Relaxed structures: Immm LiC(101) on Fm-3m NaCl(100)

3 cells of LiC(101) on 3 of NaCl(100), with [11-1] along [011]; the film is strained by +3.3% and −3.5% in the plane and +0.1% along its normal. The learned potential PET-MAD placed the film on the substrate, for up to three pairs of terminations. DFT then relaxed up to 6 Å on each side of the interface, with the rest of the substrate held and the rest of the film rigid, and the same atoms of each slab alone.

The interface (42 C, 21 Cl, 42 Li and 21 Na atoms), relaxed in r2SCAN+rVV10:
126
Lattice="3.9255 0 0 0 11.7764 0 0 0 51.2" pbc="T T F"
Cl 1.966 1.96 6.558
Cl 1.966 5.886 6.558
Cl 1.966 9.811 6.558
Na 0.003 -0.001 6.664
Na 0.003 3.925 6.664
Na 0.003 7.85 6.664
Cl 0.003 -0.001 9.403
Na 1.974 1.968 9.372
Cl 0.003 3.925 9.403
Na 1.974 5.893 9.372
Cl 0.003 7.85 9.403
Na 1.974 9.819 9.372
Na 0 0 12.17
Cl 1.963 1.963 12.17
Na 0 3.925 12.17
Cl 1.963 5.888 12.17
Na 0 7.851 12.17
Cl 1.963 9.814 12.17
Cl 0 0 14.946
Na 1.963 1.963 14.946
Cl 0 3.925 14.946
Na 1.963 5.888 14.946
Cl 0 7.851 14.946
Na 1.963 9.814 14.946
Na 0 0 17.721
Cl 1.963 1.963 17.721
Na 0 3.925 17.721
Cl 1.963 5.888 17.721
Na 0 7.851 17.721
Cl 1.963 9.814 17.721
Cl 3.918 0.007 20.514
Na 1.941 1.976 20.503
Cl 3.906 3.929 20.534
Na 1.965 5.88 20.472
Cl 0.02 7.845 20.508
Na 1.975 9.813 20.482
Cl 2.003 5.898 23.242
Cl 2.084 9.791 23.245
Na 3.837 0.003 23.297
Cl 1.785 1.98 23.293
Na 0.131 7.836 23.297
Na 3.873 3.965 23.4
Li 0.831 1.796 25.64
Li 1.934 5.714 25.626
Li 3.074 9.606 25.627
C 3.18 11.69 26.124
C 0.596 3.862 26.201
C 3.832 4.902 26.243
C 1.784 7.766 26.293
C 1.047 8.775 26.269
C 2.694 1.038 26.357
Li 1.076 10.879 26.946
Li 2.493 3.086 26.988
Li 3.666 6.969 26.997
Li 2.95 0.598 28.534
Li 0.341 4.51 28.519
Li 1.599 8.407 28.528
C 0.202 6.553 29.244
C 1.516 10.479 29.209
C 0.891 11.559 29.247
C 2.86 2.655 29.26
C 2.197 3.712 29.252
C 3.472 7.615 29.279
Li 3.379 9.676 29.948
Li 0.791 1.838 29.956
Li 2.077 5.759 29.961
Li 2.624 3.257 31.511
Li 0.007 7.182 31.511
Li 1.316 11.108 31.511
C 1.286 1.436 32.215
C 0.505 2.406 32.233
C 2.595 5.362 32.215
C 1.814 6.331 32.233
C 3.903 9.287 32.215
C 3.122 10.257 32.233
Li 3.097 0.592 32.937
Li 0.48 4.517 32.937
Li 1.789 8.443 32.937
Li 0.995 2.035 34.489
Li 2.304 5.961 34.489
Li 3.612 9.886 34.489
C 3.583 0.215 35.192
C 2.802 1.184 35.21
C 0.966 4.14 35.192
C 0.185 5.11 35.21
C 2.275 8.066 35.192
C 1.494 9.035 35.21
Li 2.777 3.296 35.914
Li 0.16 7.221 35.914
Li 1.468 11.147 35.914
Li 3.292 0.814 37.466
Li 0.675 4.739 37.466
Li 1.984 8.665 37.466
C 3.263 2.919 38.169
C 2.482 3.888 38.187
C 0.646 6.844 38.169
C 3.79 7.814 38.187
C 1.954 10.77 38.169
C 1.173 11.739 38.187
Li 1.148 2.075 38.891
Li 2.457 6 38.891
Li 3.765 9.925 38.891
Li 2.983 3.512 40.433
Li 0.366 7.438 40.433
Li 1.675 11.363 40.433
C 1.57 1.645 41.127
C 2.878 5.571 41.127
C 0.261 9.496 41.127
C 0.931 2.715 41.161
C 2.239 6.64 41.161
C 3.548 10.566 41.161
Li 3.448 0.852 41.867
Li 0.831 4.777 41.867
Li 2.139 8.703 41.867
Li 1.351 2.292 43.424
Li 2.66 6.217 43.424
Li 0.043 10.143 43.424
C 3.888 0.449 44.124
C 3.237 1.512 44.145
C 1.271 4.375 44.124
C 0.62 5.438 44.145
C 2.579 8.3 44.124
C 1.929 9.363 44.145
Li 3.186 3.615 44.661
Li 0.569 7.54 44.661
Li 1.877 11.466 44.661

The strained slab of Immm LiC(101) alone (42 C and 42 Li atoms), relaxed in r2SCAN+rVV10:
84
Lattice="3.9255 0 0 0 11.7764 0 0 0 32" pbc="T T F"
Li 0.602 1.757 6.539
Li 1.91 5.682 6.539
Li 3.219 9.607 6.538
C 0.531 3.85 7.034
C 1.839 7.776 7.034
C 3.147 11.701 7.033
C 2.504 0.993 7.074
C 3.812 4.918 7.074
C 1.195 8.844 7.073
Li 2.405 3.066 7.777
Li 3.713 6.991 7.777
Li 1.096 10.916 7.776
Li 2.927 0.586 9.333
Li 0.31 4.511 9.333
Li 1.619 8.437 9.332
C 2.824 2.646 10.03
C 0.207 6.571 10.03
C 1.516 10.497 10.03
C 2.179 3.714 10.059
C 3.487 7.639 10.059
C 0.87 11.565 10.059
Li 0.764 1.844 10.761
Li 2.073 5.77 10.761
Li 3.381 9.695 10.761
Li 2.611 3.285 12.307
Li 3.92 7.211 12.307
Li 1.303 11.136 12.307
C 1.273 1.464 13.011
C 0.492 2.434 13.029
C 2.582 5.39 13.011
C 1.801 6.359 13.029
C 3.89 9.315 13.011
C 3.109 10.285 13.029
Li 3.084 0.62 13.733
Li 0.467 4.546 13.733
Li 1.776 8.471 13.733
Li 0.982 2.064 15.285
Li 2.291 5.989 15.285
Li 3.599 9.915 15.285
C 3.57 0.243 15.988
C 2.789 1.213 16.006
C 0.953 4.168 15.988
C 0.172 5.138 16.006
C 2.261 8.094 15.988
C 1.481 9.063 16.006
Li 2.764 3.324 16.71
Li 0.147 7.25 16.71
Li 1.455 11.175 16.71
Li 3.279 0.842 18.262
Li 0.662 4.768 18.262
Li 1.971 8.693 18.262
C 3.25 2.947 18.966
C 2.469 3.917 18.983
C 0.633 6.872 18.966
C 3.777 7.842 18.983
C 1.941 10.798 18.966
C 1.16 11.767 18.983
Li 1.135 2.103 19.687
Li 2.444 6.028 19.687
Li 3.752 9.954 19.687
Li 2.97 3.54 21.229
Li 0.353 7.466 21.229
Li 1.662 11.391 21.229
C 1.557 1.674 21.923
C 2.865 5.599 21.923
C 0.248 9.525 21.923
C 0.918 2.743 21.957
C 2.226 6.668 21.957
C 3.535 10.594 21.957
Li 3.435 0.88 22.663
Li 0.818 4.805 22.663
Li 2.126 8.731 22.663
Li 1.338 2.32 24.22
Li 2.647 6.245 24.22
Li 0.029 10.171 24.22
C 3.875 0.478 24.921
C 3.224 1.541 24.941
C 1.258 4.403 24.921
C 0.607 5.466 24.941
C 2.567 8.329 24.921
C 1.916 9.392 24.941
Li 3.172 3.643 25.457
Li 0.555 7.568 25.457
Li 1.864 11.494 25.457
